Relaxed structures from a DFT study of SiHF2 adsorbed on Rh(211)

They can include metastable forms and reference structures, such as a clean host or a free molecule. Learned potentials proposed many of the starting structures, and made any amorphous part.

A slab (F2HRh72Si), relaxed in rev-vdW-DF2 with the first 36 atoms held:
76
Lattice="10.4379 0 0 -2.0876 10.227 0 0 0 25" pbc="T T F"
Rh 9.394 0.852 6
Rh 7.307 2.557 6
Rh 5.219 4.261 6
Rh 3.131 5.966 6
Rh 1.044 7.67 6
Rh -1.044 9.375 6
Rh 3.479 0 6.778
Rh 1.392 1.704 6.778
Rh -0.696 3.409 6.778
Rh 7.654 5.114 6.778
Rh 5.567 6.818 6.778
Rh 3.479 8.523 6.778
Rh 5.915 0.852 7.556
Rh 3.827 2.557 7.556
Rh 1.74 4.261 7.556
Rh -0.348 5.966 7.556
Rh 8.002 7.67 7.556
Rh 5.915 9.375 7.556
Rh 0 0 8.334
Rh 8.35 1.704 8.334
Rh 6.263 3.409 8.334
Rh 4.175 5.114 8.334
Rh 2.088 6.818 8.334
Rh 0 8.523 8.334
Rh 2.436 0.852 9.112
Rh 0.348 2.557 9.112
Rh 8.698 4.261 9.112
Rh 6.611 5.966 9.112
Rh 4.523 7.67 9.112
Rh 2.436 9.375 9.112
Rh 6.959 0 9.89
Rh 4.871 1.704 9.89
Rh 2.783 3.409 9.89
Rh 0.696 5.114 9.89
Rh -1.392 6.818 9.89
Rh 6.959 8.523 9.89
Rh 7.303 2.553 10.649
Rh 9.383 0.84 10.657
Rh 5.209 4.247 10.657
Rh 3.119 5.953 10.658
Rh 1.034 7.661 10.655
Rh -1.053 9.361 10.659
Rh 1.377 1.675 11.402
Rh 9.723 3.385 11.394
Rh 7.635 5.09 11.394
Rh 5.542 6.796 11.398
Rh 3.458 8.5 11.4
Rh 1.373 10.201 11.402
Rh 5.91 0.845 12.175
Rh 3.827 2.548 12.175
Rh 1.734 4.259 12.178
Rh -0.35 5.962 12.179
Rh 7.999 7.665 12.176
Rh 5.907 9.376 12.176
Rh 10.433 0.002 13.04
Rh 8.343 1.7 13.045
Rh 6.26 3.4 13.043
Rh 4.176 5.11 13.041
Rh 2.089 6.808 13.017
Rh -0.012 8.516 13.035
Rh 2.424 0.84 13.701
Rh 0.337 2.555 13.692
Rh 8.688 4.249 13.693
Rh 6.601 5.952 13.691
Rh 4.515 7.66 13.696
Rh 2.413 9.347 13.786
Rh 4.837 1.676 14.415
Rh 2.75 3.368 14.411
Rh 0.667 5.072 14.427
Rh 8.999 6.776 14.414
Rh 6.926 8.479 14.411
Rh 4.844 10.185 14.419
Si 1.857 8.803 15.95
F 1.494 7.237 16.242
F 0.539 9.579 16.493
H 2.917 9.097 16.966

A slab (F2HRh72Si), relaxed in rev-vdW-DF2 with the first 36 atoms held:
76
Lattice="10.4379 0 0 -2.0876 10.227 0 0 0 25" pbc="T T F"
Rh 9.394 0.852 6
Rh 7.307 2.557 6
Rh 5.219 4.261 6
Rh 3.131 5.966 6
Rh 1.044 7.67 6
Rh -1.044 9.375 6
Rh 3.479 0 6.778
Rh 1.392 1.704 6.778
Rh -0.696 3.409 6.778
Rh 7.654 5.114 6.778
Rh 5.567 6.818 6.778
Rh 3.479 8.523 6.778
Rh 5.915 0.852 7.556
Rh 3.827 2.557 7.556
Rh 1.74 4.261 7.556
Rh -0.348 5.966 7.556
Rh 8.002 7.67 7.556
Rh 5.915 9.375 7.556
Rh 0 0 8.334
Rh 8.35 1.704 8.334
Rh 6.263 3.409 8.334
Rh 4.175 5.114 8.334
Rh 2.088 6.818 8.334
Rh 0 8.523 8.334
Rh 2.436 0.852 9.112
Rh 0.348 2.557 9.112
Rh 8.698 4.261 9.112
Rh 6.611 5.966 9.112
Rh 4.523 7.67 9.112
Rh 2.436 9.375 9.112
Rh 6.959 0 9.89
Rh 4.871 1.704 9.89
Rh 2.783 3.409 9.89
Rh 0.696 5.114 9.89
Rh -1.392 6.818 9.89
Rh 6.959 8.523 9.89
Rh 9.385 0.842 10.658
Rh 7.296 2.542 10.659
Rh 5.208 4.249 10.658
Rh 3.122 5.953 10.662
Rh 1.031 7.655 10.655
Rh -1.057 9.364 10.659
Rh 1.373 1.688 11.407
Rh 9.723 3.386 11.397
Rh 7.64 5.085 11.399
Rh 5.553 6.804 11.39
Rh 3.458 8.502 11.396
Rh 1.366 10.208 11.402
Rh 5.906 0.857 12.18
Rh 3.827 2.554 12.179
Rh 1.744 4.25 12.201
Rh -0.341 5.953 12.183
Rh 8.001 7.669 12.177
Rh 5.912 9.376 12.18
Rh 8.342 1.698 13.037
Rh 6.26 3.413 13.036
Rh 4.183 5.125 13.027
Rh 2.087 6.81 13.037
Rh -0.001 8.52 13.035
Rh 8.349 10.221 13.043
Rh 2.435 0.824 13.696
Rh 8.682 4.253 13.694
Rh 6.602 5.962 13.69
Rh 4.513 7.664 13.695
Rh 2.43 9.361 13.694
Rh 0.295 2.525 13.76
Rh 4.856 1.654 14.444
Rh 0.643 5.109 14.435
Rh 9.009 6.783 14.41
Rh 6.921 8.479 14.417
Rh 4.835 10.183 14.415
Rh 2.786 3.368 14.493
H 4.027 2.823 15.554
Si 1.112 2.657 15.927
F 1.27 1.314 16.797
F 0.478 3.667 17.021

A slab (F2HRh72Si), relaxed in rev-vdW-DF2 with the first 36 atoms held:
76
Lattice="10.4379 0 0 -2.0876 10.227 0 0 0 25" pbc="T T F"
Rh 9.394 0.852 6
Rh 7.307 2.557 6
Rh 5.219 4.261 6
Rh 3.131 5.966 6
Rh 1.044 7.67 6
Rh -1.044 9.375 6
Rh 3.479 0 6.778
Rh 1.392 1.704 6.778
Rh -0.696 3.409 6.778
Rh 7.654 5.114 6.778
Rh 5.567 6.818 6.778
Rh 3.479 8.523 6.778
Rh 5.915 0.852 7.556
Rh 3.827 2.557 7.556
Rh 1.74 4.261 7.556
Rh -0.348 5.966 7.556
Rh 8.002 7.67 7.556
Rh 5.915 9.375 7.556
Rh 0 0 8.334
Rh 8.35 1.704 8.334
Rh 6.263 3.409 8.334
Rh 4.175 5.114 8.334
Rh 2.088 6.818 8.334
Rh 0 8.523 8.334
Rh 2.436 0.852 9.112
Rh 0.348 2.557 9.112
Rh 8.698 4.261 9.112
Rh 6.611 5.966 9.112
Rh 4.523 7.67 9.112
Rh 2.436 9.375 9.112
Rh 6.959 0 9.89
Rh 4.871 1.704 9.89
Rh 2.783 3.409 9.89
Rh 0.696 5.114 9.89
Rh -1.392 6.818 9.89
Rh 6.959 8.523 9.89
Rh 9.383 0.838 10.658
Rh 7.302 2.551 10.651
Rh 5.21 4.247 10.656
Rh 3.119 5.954 10.659
Rh 1.035 7.661 10.658
Rh -1.052 9.36 10.662
Rh 1.376 1.676 11.398
Rh 9.723 3.384 11.394
Rh 7.636 5.09 11.394
Rh 5.543 6.797 11.396
Rh 3.458 8.5 11.399
Rh 1.373 10.201 11.4
Rh 5.913 0.847 12.178
Rh 3.829 2.549 12.174
Rh 1.735 4.257 12.177
Rh -0.349 5.962 12.178
Rh 7.999 7.666 12.176
Rh 5.905 9.378 12.182
Rh 10.435 0 13.042
Rh 8.343 1.698 13.046
Rh 6.262 3.402 13.042
Rh 4.176 5.109 13.04
Rh 2.085 6.808 13.027
Rh -0.006 8.516 13.045
Rh 2.425 0.84 13.695
Rh 0.337 2.55 13.693
Rh 8.69 4.247 13.693
Rh 6.603 5.95 13.69
Rh 4.519 7.652 13.692
Rh 2.421 9.351 13.774
Rh 4.83 1.682 14.415
Rh 2.748 3.367 14.409
Rh 0.661 5.07 14.422
Rh 9.007 6.772 14.414
Rh 6.932 8.472 14.411
Rh 4.85 10.183 14.43
Si 2.252 8.882 16.016
F 2.138 7.311 16.401
F 3.597 9.364 16.817
H 1.125 9.528 16.755

A slab (F2HRh72Si), relaxed in rev-vdW-DF2 with the first 36 atoms held:
76
Lattice="10.4379 0 0 -2.0876 10.227 0 0 0 25" pbc="T T F"
Rh 9.394 0.852 6
Rh 7.307 2.557 6
Rh 5.219 4.261 6
Rh 3.131 5.966 6
Rh 1.044 7.67 6
Rh -1.044 9.375 6
Rh 3.479 0 6.778
Rh 1.392 1.704 6.778
Rh -0.696 3.409 6.778
Rh 7.654 5.114 6.778
Rh 5.567 6.818 6.778
Rh 3.479 8.523 6.778
Rh 5.915 0.852 7.556
Rh 3.827 2.557 7.556
Rh 1.74 4.261 7.556
Rh -0.348 5.966 7.556
Rh 8.002 7.67 7.556
Rh 5.915 9.375 7.556
Rh 0 0 8.334
Rh 8.35 1.704 8.334
Rh 6.263 3.409 8.334
Rh 4.175 5.114 8.334
Rh 2.088 6.818 8.334
Rh 0 8.523 8.334
Rh 2.436 0.852 9.112
Rh 0.348 2.557 9.112
Rh 8.698 4.261 9.112
Rh 6.611 5.966 9.112
Rh 4.523 7.67 9.112
Rh 2.436 9.375 9.112
Rh 6.959 0 9.89
Rh 4.871 1.704 9.89
Rh 2.783 3.409 9.89
Rh 0.696 5.114 9.89
Rh -1.392 6.818 9.89
Rh 6.959 8.523 9.89
Rh 9.38 0.836 10.655
Rh 7.296 2.543 10.651
Rh 5.205 4.247 10.655
Rh 3.12 5.949 10.655
Rh 1.032 7.657 10.651
Rh -1.057 9.358 10.655
Rh 1.369 1.676 11.408
Rh 9.723 3.387 11.396
Rh 7.632 5.093 11.4
Rh 5.548 6.795 11.403
Rh 3.464 8.496 11.4
Rh 1.374 10.204 11.396
Rh 5.926 0.846 12.184
Rh 3.824 2.554 12.178
Rh 1.737 4.258 12.178
Rh -0.356 5.975 12.184
Rh 7.998 7.668 12.19
Rh 5.914 9.37 12.19
Rh 8.349 1.715 13.024
Rh 6.263 3.396 13.031
Rh 4.178 5.116 13.039
Rh 2.075 6.816 13.031
Rh 0.01 8.524 13.024
Rh 0.019 0.023 13.095
Rh 2.457 0.859 13.716
Rh 0.35 2.579 13.716
Rh 8.69 4.257 13.694
Rh 6.605 5.932 13.698
Rh 4.491 7.657 13.698
Rh 2.433 9.366 13.695
Rh 4.847 1.667 14.415
Rh 2.764 3.385 14.422
Rh 0.663 5.082 14.415
Rh 9.018 6.768 14.424
Rh 4.827 10.19 14.425
Rh 6.911 8.464 14.479
Si 8.247 10.098 15.414
H 6.822 8.354 16.072
F 9.66 1.012 16.331
F -0.939 9.662 16.33
